Relaxed surfaces of YCu6IO8 (Fm-3m)

Miller indices refer to the conventional cell with roughly a = 9.3 Å. A slab's termination, or an adsorbate's site, needn't be the most stable one. Unless it was free, the lattice is the bulk crystal's, which may come from another functional.

A (111) slab (12 Cu, 2 I, 16 O and 2 Y atoms, net moment 3.2 μB), relaxed in RPBE with the first 13 atoms held:
32
Lattice="6.6821 0 0 -3.3411 5.7869 0 0 0 24.6435" pbc="T T F"
Cu 0 1.929 10.753
Y 3.341 1.929 10.753
Cu -1.671 4.822 10.753
Cu 1.671 4.822 10.753
O 1.42 0.82 11.538
O 5.262 0.82 11.538
O 3.341 4.147 11.538
O 3.341 1.929 13.106
Cu 1.671 0.964 13.481
Cu 5.012 0.964 13.481
I 0 3.858 13.481
Cu 3.341 3.858 13.481
O 0 0 13.857
O 0 3.858 7.546
I 0 0 7.572
Cu -1.614 2.926 8.033
Cu 1.614 2.926 8.033
Cu 0 5.722 8.033
O 3.341 1.929 8.152
O -1.416 3.04 9.999
O 1.416 3.04 9.999
O 0 5.493 9.999
O 1.945 1.123 15.45
O 4.737 1.123 15.45
O 3.341 3.541 15.45
Cu -1.632 2.916 16.146
Cu 1.632 2.916 16.146
Cu 0 5.742 16.146
Y 0 0 16.182
O 0 2.224 16.816
O -1.415 4.675 16.816
O 1.415 4.675 16.816

A (111) slab (12 Cu, 2 I, 16 O and 2 Y atoms, net moment 3.3 μB), relaxed in RPBE with the first 16 atoms held:
32
Lattice="6.6821 0 0 -3.3411 5.7869 0 0 0 24.6435" pbc="T T F"
I 0 0 6.322
O 0 3.858 6.296
Cu -1.614 2.926 6.783
Cu 1.614 2.926 6.783
Cu 0 5.722 6.783
O 3.341 1.929 6.902
O -1.416 3.04 8.749
O 1.416 3.04 8.749
O 0 5.493 8.749
Cu 0 1.929 9.503
Y 3.341 1.929 9.503
Cu -1.671 4.822 9.503
Cu 1.671 4.822 9.503
O 1.42 0.82 10.288
O 5.262 0.82 10.288
O 3.341 4.147 10.288
O 3.341 1.929 11.839
I 0 3.858 12.111
Cu 1.675 0.967 12.245
Cu 5.007 0.967 12.245
Cu 3.341 3.853 12.245
O 0 0 12.67
O 1.949 1.125 14.213
O 4.733 1.125 14.213
O 3.341 3.536 14.213
Cu -1.634 2.915 14.903
Cu 1.634 2.915 14.903
Cu 0 5.745 14.903
Y 0 0 14.957
O 0 2.227 15.565
O -1.412 4.673 15.565
O 1.412 4.673 15.565

A (111) slab (12 Cu, 2 I, 16 O and 2 Y atoms, net moment 3.2 μB), relaxed in RPBE with the first 16 atoms held:
32
Lattice="6.6821 0 0 -3.3411 5.7869 0 0 0 24.6435" pbc="T T F"
O 0 2.224 6.577
O -1.415 4.675 6.577
O 1.415 4.675 6.577
Y 0 0 7.211
Cu -1.632 2.916 7.247
Cu 1.632 2.916 7.247
Cu 0 5.742 7.247
O 1.945 1.123 7.943
O 4.737 1.123 7.943
O 3.341 3.541 7.943
O 0 0 9.537
Cu 1.671 0.964 9.912
Cu 5.012 0.964 9.912
I 0 3.858 9.912
Cu 3.341 3.858 9.912
O 3.341 1.929 10.288
O 1.422 0.821 11.859
O 5.26 0.821 11.859
O 3.341 4.145 11.859
Cu 0 1.937 12.584
Cu -1.664 4.819 12.584
Cu 1.664 4.819 12.584
Y 3.341 1.929 12.69
O -1.403 3.048 13.357
O 1.403 3.048 13.357
O 0 5.479 13.357
O 3.341 1.929 15.183
Cu -1.608 2.929 15.333
Cu 1.608 2.929 15.333
Cu 0 5.715 15.333
I 0 0 15.832
O 0 3.858 15.823

A (111) slab with H added as an adsorbate (12 Cu, 1 H, 2 I, 16 O and 2 Y atoms, net moment 1.8 μB), relaxed in RPBE with the first 16 atoms held:
33
Lattice="6.6821 0 0 -3.3411 5.7869 0 0 0 24.6435" pbc="T T F"
O 0 2.224 6.577
O -1.415 4.675 6.577
O 1.415 4.675 6.577
Y 0 0 7.211
Cu -1.632 2.916 7.247
Cu 1.632 2.916 7.247
Cu 0 5.742 7.247
O 1.945 1.123 7.943
O 4.737 1.123 7.943
O 3.341 3.541 7.943
O 0 0 9.537
Cu 1.671 0.964 9.912
Cu 5.012 0.964 9.912
I 0 3.858 9.912
Cu 3.341 3.858 9.912
O 3.341 1.929 10.288
O 1.424 0.81 11.875
O 5.259 0.822 11.872
O 3.351 4.148 11.875
Cu -0.008 1.949 12.586
Y 3.34 1.93 12.638
Cu -1.651 4.811 12.638
Cu 1.65 4.82 12.586
O -1.402 3.036 13.439
O 1.389 3.056 13.35
O 0.011 5.483 13.439
O 3.262 1.975 15.042
Cu 1.661 2.899 15.306
Cu 3.58 0.061 15.396
Cu 5.078 2.656 15.396
O 0.035 3.838 15.963
H 0.054 3.827 16.937
I 5.232 0.837 17.381

A (111) slab with H added as an adsorbate (12 Cu, 1 H, 2 I, 16 O and 2 Y atoms, net moment 2.2 μB), relaxed in RPBE with the first 16 atoms held:
33
Lattice="6.6821 0 0 -3.3411 5.7869 0 0 0 24.6435" pbc="T T F"
I 0 0 6.322
O 0 3.858 6.296
Cu -1.614 2.926 6.783
Cu 1.614 2.926 6.783
Cu 0 5.722 6.783
O 3.341 1.929 6.902
O -1.416 3.04 8.749
O 1.416 3.04 8.749
O 0 5.493 8.749
Cu 0 1.929 9.503
Y 3.341 1.929 9.503
Cu -1.671 4.822 9.503
Cu 1.671 4.822 9.503
O 1.42 0.82 10.288
O 5.262 0.82 10.288
O 3.341 4.147 10.288
O 3.341 1.929 11.837
Cu 5.019 0.96 12.222
I -0.032 3.877 12.201
Cu 1.681 0.962 12.254
Cu 3.348 3.849 12.254
O -3.335 5.783 12.672
O 1.947 1.099 14.229
O 4.755 1.113 14.166
O 3.363 3.551 14.23
Y 6.637 0.026 14.947
Cu -1.63 2.86 14.922
Cu 1.653 2.903 14.946
Cu 0.049 5.768 14.921
O 0.01 2.205 15.664
O 1.436 4.676 15.664
O -1.383 4.656 15.852
H -0.846 4.347 16.604

A (111) slab with O added as an adsorbate (12 Cu, 2 I, 17 O and 2 Y atoms, net moment 2.6 μB), relaxed in RPBE with the first 16 atoms held:
33
Lattice="6.6821 0 0 -3.3411 5.7869 0 0 0 24.6435" pbc="T T F"
O 0 2.224 6.577
O -1.415 4.675 6.577
O 1.415 4.675 6.577
Y 0 0 7.211
Cu -1.632 2.916 7.247
Cu 1.632 2.916 7.247
Cu 0 5.742 7.247
O 1.945 1.123 7.943
O 4.737 1.123 7.943
O 3.341 3.541 7.943
O 0 0 9.537
Cu 1.671 0.964 9.912
Cu 5.012 0.964 9.912
I 0 3.858 9.912
Cu 3.341 3.858 9.912
O 3.341 1.929 10.288
O 1.418 0.824 11.866
O 5.264 0.824 11.866
O 3.341 4.134 11.862
Cu 0 1.94 12.601
Cu -1.652 4.809 12.571
Cu 1.652 4.809 12.571
Y 3.341 1.934 12.68
O -1.388 3.039 13.393
O 1.388 3.039 13.393
O 0 5.474 13.355
O 3.341 1.911 15.068
Cu -1.721 3.145 15.345
Cu 1.721 3.145 15.345
Cu 0 5.786 15.316
O 0 3.988 15.839
O 3.341 4.1 16.267
I 0 0.109 17.17

A (111) slab (12 Cu, 2 I, 16 O and 2 Y atoms, net moment 2.1 μB), relaxed in RPBE with the first 16 atoms held:
32
Lattice="6.6821 0 0 -3.3411 5.7869 0 0 0 24.6435" pbc="T T F"
O 0 2.224 6.577
O -1.415 4.675 6.577
O 1.415 4.675 6.577
Y 0 0 7.211
Cu -1.632 2.916 7.247
Cu 1.632 2.916 7.247
Cu 0 5.742 7.247
O 1.945 1.123 7.943
O 4.737 1.123 7.943
O 3.341 3.541 7.943
O 0 0 9.537
Cu 1.671 0.964 9.912
Cu 5.012 0.964 9.912
I 0 3.858 9.912
Cu 3.341 3.858 9.912
O 3.341 1.929 10.288
O 1.416 0.821 11.864
O 5.266 0.821 11.864
O 3.341 4.142 11.868
Cu 0 1.938 12.611
Cu -1.652 4.808 12.573
Cu 1.652 4.808 12.573
Y 3.341 1.934 12.669
O -1.401 3.041 13.401
O 1.401 3.041 13.401
O 0 5.481 13.35
O 3.341 1.88 15.073
Cu 0 5.745 15.299
Cu -1.708 3.109 15.365
Cu 1.708 3.109 15.365
O 0 3.943 15.837
I 3.341 4.264 17.15

A (111) slab (12 Cu, 2 I, 16 O and 2 Y atoms, net moment 7.9 μB), relaxed in r2SCAN with the first 16 atoms held:
32
Lattice="6.5337 0 0 -3.2669 5.6584 0 0 0 24.4302" pbc="T T F"
O 3.267 1.886 6.308
I 0 0 6.482
Cu 3.267 0.067 6.794
Cu 1.691 2.796 6.794
Cu 4.842 2.796 6.794
O 0 3.772 6.863
O 3.267 0.29 8.705
O 1.885 2.684 8.705
O 4.649 2.684 8.705
Cu 1.633 0.943 9.426
Cu 4.9 0.943 9.426
Y 0 3.772 9.426
Cu 3.267 3.772 9.426
O 0 1.595 10.195
O -1.885 4.861 10.195
O 1.885 4.861 10.195
O 0 3.772 11.715
I 3.267 1.886 11.984
Cu 0 1.885 12.102
Cu -1.634 4.716 12.102
Cu 1.634 4.716 12.102
O 0 0 12.516
O 0 2.211 14.009
O -1.352 4.553 14.009
O 1.352 4.553 14.009
Cu 3.267 0.04 14.678
Cu 1.668 2.809 14.678
Cu 4.866 2.809 14.678
Y 0 0 14.788
O 1.902 1.098 15.331
O 4.631 1.098 15.331
O 3.267 3.462 15.331

A (111) slab with H2O added as an adsorbate (12 Cu, 2 H, 2 I, 17 O and 2 Y atoms, net moment 7.9 μB), relaxed in r2SCAN with the first 16 atoms held:
35
Lattice="6.5337 0 0 -3.2669 5.6584 0 0 0 24.4302" pbc="T T F"
O 3.267 1.886 6.308
I 0 0 6.482
Cu 3.267 0.067 6.794
Cu 1.691 2.796 6.794
Cu 4.842 2.796 6.794
O 0 3.772 6.863
O 3.267 0.29 8.705
O 1.885 2.684 8.705
O 4.649 2.684 8.705
Cu 1.633 0.943 9.426
Cu 4.9 0.943 9.426
Y 0 3.772 9.426
Cu 3.267 3.772 9.426
O 0 1.595 10.195
O -1.885 4.861 10.195
O 1.885 4.861 10.195
O 0 3.772 11.717
I 3.268 1.885 11.976
Cu -0.001 1.88 12.102
Cu -1.64 4.718 12.098
Cu 1.639 4.719 12.102
O 0 0 12.514
O -0.003 2.204 14.006
O -1.358 4.555 13.999
O 1.361 4.561 14.006
Cu 3.264 0.044 14.649
Cu 1.669 2.81 14.655
Cu 4.861 2.812 14.657
Y -3.249 5.657 14.849
O 1.918 1.109 15.316
O 4.604 1.117 15.331
O 3.267 3.442 15.327
H 5.138 0.418 17.075
O 2.714 5.623 17.266
H 2.51 4.73 17.56

A (111) slab with NH3 added as an adsorbate (12 Cu, 3 H, 2 I, 1 N, 16 O and 2 Y atoms, net moment 7.9 μB), relaxed in r2SCAN with the first 16 atoms held:
36
Lattice="6.5337 0 0 -3.2669 5.6584 0 0 0 24.4302" pbc="T T F"
O 1.898 1.096 6.589
O 4.635 1.096 6.589
O 3.267 3.466 6.589
Y 0 0 7.167
Cu 3.267 0.041 7.248
Cu 1.669 2.809 7.248
Cu 4.865 2.809 7.248
O 0 2.207 7.926
O -1.355 4.555 7.926
O 1.355 4.555 7.926
O 0 0 9.479
Cu 0 1.886 9.837
I 3.267 1.886 9.837
Cu -1.633 4.715 9.837
Cu 1.633 4.715 9.837
O 0 3.772 10.195
O 0.008 1.59 11.748
O 1.894 4.856 11.748
O -1.892 4.865 11.752
Cu 4.901 0.943 12.448
Cu 1.645 0.959 12.472
Y 0.002 3.771 12.526
Cu 3.258 3.754 12.472
O 3.285 0.311 13.193
O 4.639 2.658 13.193
O 1.877 2.688 13.295
O -0.074 3.815 14.859
Cu 3.089 0.099 15.093
Cu 4.726 2.933 15.093
Cu 1.633 2.83 15.199
O 3.269 1.885 15.609
I -2.166 5.023 16.934
N 1.305 3.02 17.15
H 0.44 3.519 17.342
H 1.263 2.094 17.567
H 2.085 3.521 17.566

A (111) slab with NH3 added as an adsorbate (12 Cu, 3 H, 2 I, 1 N, 16 O and 2 Y atoms, net moment 7.9 μB), relaxed in r2SCAN with the first 16 atoms held:
36
Lattice="6.5337 0 0 -3.2669 5.6584 0 0 0 24.4302" pbc="T T F"
O 3.267 1.886 6.308
I 0 0 6.482
Cu 3.267 0.067 6.794
Cu 1.691 2.796 6.794
Cu 4.842 2.796 6.794
O 0 3.772 6.863
O 3.267 0.29 8.705
O 1.885 2.684 8.705
O 4.649 2.684 8.705
Cu 1.633 0.943 9.426
Cu 4.9 0.943 9.426
Y 0 3.772 9.426
Cu 3.267 3.772 9.426
O 0 1.595 10.195
O -1.885 4.861 10.195
O 1.885 4.861 10.195
O 0.002 3.774 11.717
I 3.27 1.888 11.982
Cu 0.003 1.881 12.101
Cu -1.636 4.72 12.101
Cu 1.642 4.72 12.101
O 0.003 0.002 12.508
O 0.006 2.205 14.006
O -1.354 4.56 14.006
O 1.365 4.56 14.006
Cu 3.273 0.048 14.66
Cu 1.678 2.811 14.66
Cu 4.868 2.81 14.661
Y 0.005 0.003 14.847
O 1.928 1.113 15.338
O 4.619 1.112 15.341
O 3.273 3.444 15.341
N 0.032 0.019 17.403
H 0.864 0.499 17.724
H 5.747 0.498 17.755
H 3.305 4.728 17.755

A (111) slab (12 Cu, 2 I, 16 O and 2 Y atoms, net moment 7.8 μB), relaxed in r2SCAN with the first 16 atoms held:
32
Lattice="6.5337 0 0 -3.2669 5.6584 0 0 0 24.4302" pbc="T T F"
O 1.898 1.096 6.589
O 4.635 1.096 6.589
O 3.267 3.466 6.589
Y 0 0 7.167
Cu 3.267 0.041 7.248
Cu 1.669 2.809 7.248
Cu 4.865 2.809 7.248
O 0 2.207 7.926
O -1.355 4.555 7.926
O 1.355 4.555 7.926
O 0 0 9.479
Cu 0 1.886 9.837
I 3.267 1.886 9.837
Cu -1.633 4.715 9.837
Cu 1.633 4.715 9.837
O 0 3.772 10.195
O -0.001 1.592 11.734
O -1.888 4.862 11.734
O 1.888 4.863 11.735
Cu 1.631 0.941 12.465
Cu 4.902 0.942 12.465
Y 0 3.772 12.538
Cu 3.267 3.776 12.465
O 3.268 0.298 13.196
O 1.892 2.68 13.195
O 4.642 2.68 13.196
O 0.002 3.771 15.03
Cu 3.27 0.07 15.11
Cu 1.698 2.792 15.108
Cu 4.841 2.791 15.11
I 0.001 0 15.44
O 3.269 1.884 15.597

A (111) slab with OH added as an adsorbate (12 Cu, 1 H, 2 I, 17 O and 2 Y atoms, net moment 2.3 μB), relaxed in RPBE with the first 16 atoms held:
34
Lattice="6.6821 0 0 -3.3411 5.7869 0 0 0 24.6435" pbc="T T F"
O 0 2.224 6.577
O -1.415 4.675 6.577
O 1.415 4.675 6.577
Y 0 0 7.211
Cu -1.632 2.916 7.247
Cu 1.632 2.916 7.247
Cu 0 5.742 7.247
O 1.945 1.123 7.943
O 4.737 1.123 7.943
O 3.341 3.541 7.943
O 0 0 9.537
Cu 1.671 0.964 9.912
Cu 5.012 0.964 9.912
I 0 3.858 9.912
Cu 3.341 3.858 9.912
O 3.341 1.929 10.288
O 1.416 0.828 11.856
O 5.27 0.815 11.855
O 3.332 4.146 11.856
Cu 0.003 1.922 12.642
Cu -1.666 4.819 12.568
Cu 1.678 4.823 12.642
Y 3.332 1.933 12.677
O -1.408 3.053 13.333
O -0.007 5.478 13.333
O 1.424 3.036 13.469
O 3.366 1.913 15.08
Cu -1.629 2.93 15.304
Cu -0.012 5.73 15.304
Cu 1.614 2.926 15.401
I 6.657 0.014 15.501
O -0.055 3.887 15.799
O 1.915 2.746 17.193
H 1.158 3.18 17.629

A (111) slab with CO added as an adsorbate (1 C, 12 Cu, 2 I, 17 O and 2 Y atoms, net moment 2.8 μB), relaxed in RPBE with the first 21 atoms held:
34
Lattice="6.6821 0 0 -3.3411 5.7869 0 0 0 24.6435" pbc="T T F"
I 0 0 6.322
O 0 3.858 6.296
Cu -1.614 2.926 6.783
Cu 1.614 2.926 6.783
Cu 0 5.722 6.783
O 3.341 1.929 6.902
O -1.416 3.04 8.749
O 1.416 3.04 8.749
O 0 5.493 8.749
Cu 0 1.929 9.503
Y 3.341 1.929 9.503
Cu -1.671 4.822 9.503
Cu 1.671 4.822 9.503
O 1.42 0.82 10.288
O 5.262 0.82 10.288
O 3.341 4.147 10.288
O 3.341 1.929 11.856
Cu 1.671 0.964 12.231
Cu 5.012 0.964 12.231
I 0 3.858 12.231
Cu 3.341 3.858 12.231
O 0 0 12.663
O 1.861 1.075 14.233
O 4.821 1.075 14.233
O 3.341 3.637 14.233
Cu 3.341 0.02 14.916
Cu 1.686 2.884 14.913
Cu 4.996 2.884 14.913
Y 3.341 5.786 14.909
O 0 2.493 15.876
O -1.181 4.539 15.878
O 1.181 4.539 15.878
C 0 3.854 16.618
O 0 3.852 17.831

A (111) slab with CO added as an adsorbate (1 C, 12 Cu, 2 I, 17 O and 2 Y atoms, net moment 2.1 μB), relaxed in RPBE with the first 21 atoms held:
34
Lattice="6.6821 0 0 -3.3411 5.7869 0 0 0 24.6435" pbc="T T F"
I 0 0 6.322
O 0 3.858 6.296
Cu -1.614 2.926 6.783
Cu 1.614 2.926 6.783
Cu 0 5.722 6.783
O 3.341 1.929 6.902
O -1.416 3.04 8.749
O 1.416 3.04 8.749
O 0 5.493 8.749
Cu 0 1.929 9.503
Y 3.341 1.929 9.503
Cu -1.671 4.822 9.503
Cu 1.671 4.822 9.503
O 1.42 0.82 10.288
O 5.262 0.82 10.288
O 3.341 4.147 10.288
O 3.341 1.929 11.856
Cu 1.671 0.964 12.231
Cu 5.012 0.964 12.231
I 0 3.858 12.231
Cu 3.341 3.858 12.231
O 0.001 0.001 12.659
O 4.783 1.089 14.147
O 3.335 3.598 14.147
O 1.871 1.08 14.417
Cu 4.959 2.863 14.815
Y 3.282 5.753 14.93
Cu 1.69 2.945 15.01
Cu 0.055 5.778 15.01
O 1.477 4.711 15.702
O -0.206 2.44 16.058
O -1.331 4.388 16.058
C -0.559 3.535 16.831
O -0.28 3.696 17.989

A (111) slab (12 Cu, 2 I, 16 O and 2 Y atoms, net moment 3.3 μB), relaxed in RPBE with the first 21 atoms held:
32
Lattice="6.6821 0 0 -3.3411 5.7869 0 0 0 24.6435" pbc="T T F"
I 0 0 6.322
O 0 3.858 6.296
Cu -1.614 2.926 6.783
Cu 1.614 2.926 6.783
Cu 0 5.722 6.783
O 3.341 1.929 6.902
O -1.416 3.04 8.749
O 1.416 3.04 8.749
O 0 5.493 8.749
Cu 0 1.929 9.503
Y 3.341 1.929 9.503
Cu -1.671 4.822 9.503
Cu 1.671 4.822 9.503
O 1.42 0.82 10.288
O 5.262 0.82 10.288
O 3.341 4.147 10.288
O 3.341 1.929 11.856
Cu 1.671 0.964 12.231
Cu 5.012 0.964 12.231
I 0 3.858 12.231
Cu 3.341 3.858 12.231
O 0 0 12.664
O 1.948 1.125 14.212
O 4.734 1.125 14.212
O 3.341 3.537 14.212
Cu -1.633 2.915 14.906
Cu 1.633 2.915 14.906
Cu 0 5.743 14.906
Y 0 0 14.959
O 0 2.226 15.573
O -1.414 4.674 15.573
O 1.414 4.674 15.573

A (111) slab with CH3 added as an adsorbate (1 C, 12 Cu, 3 H, 2 I, 16 O and 2 Y atoms, net moment 2.3 μB), relaxed in RPBE with the first 16 atoms held:
36
Lattice="6.6821 0 0 -3.3411 5.7869 0 0 0 24.6435" pbc="T T F"
I 0 0 6.322
O 0 3.858 6.296
Cu -1.614 2.926 6.783
Cu 1.614 2.926 6.783
Cu 0 5.722 6.783
O 3.341 1.929 6.902
O -1.416 3.04 8.749
O 1.416 3.04 8.749
O 0 5.493 8.749
Cu 0 1.929 9.503
Y 3.341 1.929 9.503
Cu -1.671 4.822 9.503
Cu 1.671 4.822 9.503
O 1.42 0.82 10.288
O 5.262 0.82 10.288
O 3.341 4.147 10.288
O 3.342 1.928 11.837
Cu 5.017 0.961 12.225
I -0.042 3.882 12.225
Cu 1.688 0.958 12.253
Cu 3.356 3.846 12.253
O -3.336 5.784 12.656
O 1.962 1.083 14.23
O 4.744 1.119 14.173
O 3.384 3.546 14.23
Y 6.637 0.026 14.916
Cu 1.669 2.894 14.935
Cu -1.615 2.868 14.95
Cu 0.049 5.752 14.95
O 0.028 2.195 15.646
O 1.454 4.666 15.646
O -1.454 4.697 15.938
C -1.214 4.559 17.356
H -0.277 4.018 17.535
H -2.05 4.008 17.819
H -1.156 5.558 17.819

A (111) slab with CH3 added as an adsorbate (1 C, 12 Cu, 3 H, 2 I, 16 O and 2 Y atoms, net moment 2.4 μB), relaxed in RPBE with the first 16 atoms held:
36
Lattice="6.6821 0 0 -3.3411 5.7869 0 0 0 24.6435" pbc="T T F"
O 0 2.224 6.577
O -1.415 4.675 6.577
O 1.415 4.675 6.577
Y 0 0 7.211
Cu -1.632 2.916 7.247
Cu 1.632 2.916 7.247
Cu 0 5.742 7.247
O 1.945 1.123 7.943
O 4.737 1.123 7.943
O 3.341 3.541 7.943
O 0 0 9.537
Cu 1.671 0.964 9.912
Cu 5.012 0.964 9.912
I 0 3.858 9.912
Cu 3.341 3.858 9.912
O 3.341 1.929 10.288
O 1.421 0.821 11.869
O 5.258 0.82 11.869
O 3.34 4.144 11.869
Cu -0.002 1.944 12.593
Cu -1.659 4.815 12.593
Cu 1.656 4.814 12.593
Y 3.339 1.929 12.654
O -1.397 3.053 13.38
O 1.392 3.053 13.381
O -0.002 5.468 13.381
O 3.337 1.928 15.114
Cu 3.335 0.009 15.353
Cu 1.675 2.888 15.355
Cu 4.999 2.885 15.352
I 6.676 0.002 16.044
O -0.007 3.857 16.084
C -0.015 3.856 17.546
H -0.003 2.82 17.917
H -0.922 4.362 17.912
H 0.873 4.386 17.923

A (111) slab with H added as an adsorbate (12 Cu, 1 H, 2 I, 16 O and 2 Y atoms, net moment 2.3 μB), relaxed in RPBE with the first 19 atoms held:
33
Lattice="6.6821 0 0 -3.3411 5.7869 0 0 0 24.6435" pbc="T T F"
O 0 2.224 6.577
O -1.415 4.675 6.577
O 1.415 4.675 6.577
Y 0 0 7.211
Cu -1.632 2.916 7.247
Cu 1.632 2.916 7.247
Cu 0 5.743 7.247
O 1.945 1.123 7.943
O 4.737 1.123 7.943
O 3.341 3.541 7.943
O 0 0 9.537
Cu 1.671 0.964 9.912
Cu 5.012 0.964 9.912
I 0 3.858 9.912
Cu 3.341 3.858 9.912
O 3.341 1.929 10.288
O 1.42 0.82 11.856
O 5.262 0.82 11.856
O 3.341 4.147 11.856
Cu 0 1.946 12.584
Y 3.341 1.929 12.648
Cu -1.656 4.814 12.584
Cu 1.656 4.814 12.584
O -1.399 3.05 13.372
O 1.399 3.05 13.372
O 0 5.473 13.372
O 3.341 1.929 15.106
Cu 3.341 0.021 15.356
Cu 1.689 2.883 15.356
Cu 4.993 2.883 15.356
O 0 3.858 15.991
I 0 0 16.135
H 0.001 3.857 16.965

A (111) slab with H added as an adsorbate (12 Cu, 1 H, 2 I, 16 O and 2 Y atoms, net moment 2.1 μB), relaxed in RPBE with the first 21 atoms held:
33
Lattice="6.6821 0 0 -3.3411 5.7869 0 0 0 24.6435" pbc="T T F"
I 0 0 6.322
O 0 3.858 6.296
Cu -1.614 2.926 6.783
Cu 1.614 2.926 6.783
Cu 0 5.722 6.783
O 3.341 1.929 6.902
O -1.416 3.04 8.749
O 1.416 3.04 8.749
O 0 5.493 8.749
Cu 0 1.929 9.503
Y 3.341 1.929 9.503
Cu -1.671 4.822 9.503
Cu 1.671 4.822 9.503
O 1.42 0.82 10.288
O 5.262 0.82 10.288
O 3.341 4.147 10.288
O 3.341 1.929 11.856
Cu 1.671 0.964 12.231
Cu 5.012 0.964 12.231
I 0 3.858 12.231
Cu 3.341 3.858 12.231
O 0 0 12.661
O 1.946 1.093 14.213
O 4.756 1.112 14.172
O 3.367 3.554 14.213
Y 6.641 0.023 14.94
Cu -1.627 2.861 14.915
Cu 1.657 2.9 14.933
Cu 0.049 5.764 14.914
O 0.014 2.203 15.657
O 1.44 4.672 15.656
O -1.378 4.653 15.848
H -0.832 4.338 16.593

A (111) slab with OH added as an adsorbate (12 Cu, 1 H, 2 I, 17 O and 2 Y atoms, net moment 1.8 μB), relaxed in RPBE with the first 19 atoms held:
34
Lattice="6.6821 0 0 -3.3411 5.7869 0 0 0 24.6435" pbc="T T F"
O 0 2.224 6.577
O -1.415 4.675 6.577
O 1.415 4.675 6.577
Y 0 0 7.211
Cu -1.632 2.916 7.247
Cu 1.632 2.916 7.247
Cu 0 5.743 7.247
O 1.945 1.123 7.943
O 4.737 1.123 7.943
O 3.341 3.541 7.943
O 0 0 9.537
Cu 1.671 0.964 9.912
Cu 5.012 0.964 9.912
I 0 3.858 9.912
Cu 3.341 3.858 9.912
O 3.341 1.929 10.288
O 1.42 0.82 11.856
O 5.262 0.82 11.856
O 3.341 4.147 11.856
Cu 0.003 1.948 12.612
Y 3.343 1.928 12.644
Cu -1.662 4.817 12.584
Cu 1.655 4.81 12.612
O -1.411 3.065 13.375
O -0.019 5.476 13.375
O 1.441 3.026 13.453
O 3.363 1.917 14.997
Cu -1.504 2.741 15.326
Cu 0.216 5.721 15.326
Cu 1.673 2.893 15.37
O 0.05 3.83 15.763
I 5.365 0.763 17.097
O 1.988 2.712 17.157
H 1.227 3.151 17.583

A (111) slab with N added as an adsorbate (12 Cu, 2 I, 1 N, 16 O and 2 Y atoms, net moment 0.2 μB), relaxed in RPBE with the first 19 atoms held:
33
Lattice="6.6821 0 0 -3.3411 5.7869 0 0 0 24.6435" pbc="T T F"
O 0 2.224 6.577
O -1.415 4.675 6.577
O 1.415 4.675 6.577
Y 0 0 7.211
Cu -1.632 2.916 7.247
Cu 1.632 2.916 7.247
Cu 0 5.743 7.247
O 1.945 1.123 7.943
O 4.737 1.123 7.943
O 3.341 3.541 7.943
O 0 0 9.537
Cu 1.671 0.964 9.912
Cu 5.012 0.964 9.912
I 0 3.858 9.912
Cu 3.341 3.858 9.912
O 3.341 1.929 10.288
O 1.42 0.82 11.856
O 5.262 0.82 11.856
O 3.341 4.147 11.856
Cu 0 1.946 12.538
Y 3.341 1.944 12.642
Cu -1.657 4.821 12.632
Cu 1.657 4.821 12.632
O -1.38 3.03 13.37
O 1.38 3.03 13.37
O 0 5.514 13.489
O 3.341 2.072 15.066
Cu -1.343 2.398 15.188
Cu 1.343 2.398 15.188
Cu 3.341 0.211 15.357
I 0 1.338 17.043
O 0 4.738 17.045
N 3.341 0.152 17.232

A (111) slab with N added as an adsorbate (12 Cu, 2 I, 1 N, 16 O and 2 Y atoms, net moment 2.7 μB), relaxed in RPBE with the first 21 atoms held:
33
Lattice="6.6821 0 0 -3.3411 5.7869 0 0 0 24.6435" pbc="T T F"
I 0 0 6.322
O 0 3.858 6.296
Cu -1.614 2.926 6.783
Cu 1.614 2.926 6.783
Cu 0 5.722 6.783
O 3.341 1.929 6.902
O -1.416 3.04 8.749
O 1.416 3.04 8.749
O 0 5.493 8.749
Cu 0 1.929 9.503
Y 3.341 1.929 9.503
Cu -1.671 4.822 9.503
Cu 1.671 4.822 9.503
O 1.42 0.82 10.288
O 5.262 0.82 10.288
O 3.341 4.147 10.288
O 3.341 1.929 11.856
Cu 1.671 0.964 12.231
Cu 5.012 0.964 12.231
I 0 3.858 12.231
Cu 3.341 3.858 12.231
O 0 0 12.619
O 1.837 1.061 14.246
O 4.845 1.061 14.246
O 3.341 3.665 14.246
Y 0 0 14.823
Cu 3.341 0.088 15.002
Cu 1.746 2.85 15.002
Cu 4.936 2.85 15.002
O 0 2.555 16.004
O -1.129 4.509 16.004
O 1.129 4.509 16.004
N 0 3.858 16.683

A (111) slab with N added as an adsorbate (12 Cu, 2 I, 1 N, 16 O and 2 Y atoms, net moment 2.7 μB), relaxed in RPBE with the first 21 atoms held:
33
Lattice="6.6821 0 0 -3.3411 5.7869 0 0 0 24.6435" pbc="T T F"
I 0 0 6.322
O 0 3.858 6.296
Cu -1.614 2.926 6.783
Cu 1.614 2.926 6.783
Cu 0 5.722 6.783
O 3.341 1.929 6.902
O -1.416 3.04 8.749
O 1.416 3.04 8.749
O 0 5.493 8.749
Cu 0 1.929 9.503
Y 3.341 1.929 9.503
Cu -1.671 4.822 9.503
Cu 1.671 4.822 9.503
O 1.42 0.82 10.288
O 5.262 0.82 10.288
O 3.341 4.147 10.288
O 3.341 1.929 11.856
Cu 1.671 0.964 12.231
Cu 5.012 0.964 12.231
I 0 3.858 12.231
Cu 3.341 3.858 12.231
O 3.341 5.711 12.694
O 1.638 1.31 14.15
O 5.044 1.31 14.15
Cu 3.341 1.043 14.829
Y 0 0.077 14.991
O 3.341 3.597 15.076
Cu -1.553 2.873 15.481
Cu 1.553 2.873 15.481
O 0 2.029 16.151
N 0 5.428 16.206
O -1.109 4.784 16.325
O 1.109 4.784 16.325
